Relaxed crystal structures

KFeOS (Cmcm), relaxed in r2SCAN:
{"group": "Cmcm", "cell": {"a": 3.74, "b": 13.509, "c": 6.075}, "sites": [["K", "4c", 0, 0.3721, 0.25], ["Fe", "4c", 0, 0.0767, 0.25], ["S", "4c", 0, 0.6729, 0.25], ["O", "4a", 0, 0, 0]]}

NaFeS2 (C2/c), relaxed in r2SCAN:
{"group": "C2/c", "cell": {"a": 7.672, "b": 9.735, "c": 5.546, "beta": 123.03}, "sites": [["Na", "4e", 0, 0.3669, 0.25], ["Fe", "4e", 0, 0.9926, 0.25], ["S", "8f", 0.1986, 0.1236, 0.16]]}

KFeS2 (C2/c), relaxed in r2SCAN:
{"group": "C2/c", "cell": {"a": 10.394, "b": 10.398, "c": 14.753, "beta": 100.11}, "sites": [["K", "8f", 0.4646, 0.1876, 0.112], ["K", "8f", 0.2153, 0.0616, 0.6104], ["Fe", "8f", 0.3983, 0.1888, 0.8391], ["Fe", "8f", 0.1458, 0.0638, 0.3397], ["S", "4e", 0, 0.94, 0.25], ["S", "4e", 0, 0.4357, 0.25], ["S", "8f", 0.2065, 0.4368, 0.0745], ["S", "8f", 0.2479, 0.1877, 0.2506], ["S", "8f", 0.4547, 0.3123, 0.5649]]}

KFeS2 (P21/c), relaxed in r2SCAN:
{"group": "P2_1/c", "cell": {"a": 6.909, "b": 9.709, "c": 6.623, "beta": 113.88}, "sites": [["K", "4e", 0.6749, 0.1057, 0.3653], ["Fe", "4e", 0.0862, 0.1291, 1.0837], ["S", "4e", 0.2561, 0.9309, 0.0886], ["S", "4e", 0.1744, 0.3092, -0.0675]]}

KFeS2 (C2/m), relaxed in r2SCAN:
{"group": "C2/m", "cell": {"a": 13.394, "b": 5.407, "c": 6.712, "beta": 122.21}, "sites": [["K", "4i", 0.1861, 0, 0.6446], ["Fe", "4g", 0, 0.2507, 0], ["S", "4i", 0.547, 0, 0.3004], ["S", "4i", 0.1512, 0, 0.0881]]}

KFeS2 (Pbca), relaxed in r2SCAN:
{"group": "Pbca", "cell": {"a": 6.399, "b": 12.957, "c": 19.082}, "sites": [["K", "8c", 0.7578, 0.0427, 0.064], ["K", "8c", 0.8394, 0.2701, 0.1828], ["Fe", "8c", 0.2642, 0.0104, 0.1887], ["Fe", "8c", 0.3047, 0.2674, 0.0645], ["S", "8c", 0.6175, 0.3089, 0.0196], ["S", "8c", 0.1468, 0.4145, 0.0959], ["S", "8c", 0.4308, 0.9744, 0.2883], ["S", "8c", 0.3432, 0.174, 0.1621]]}
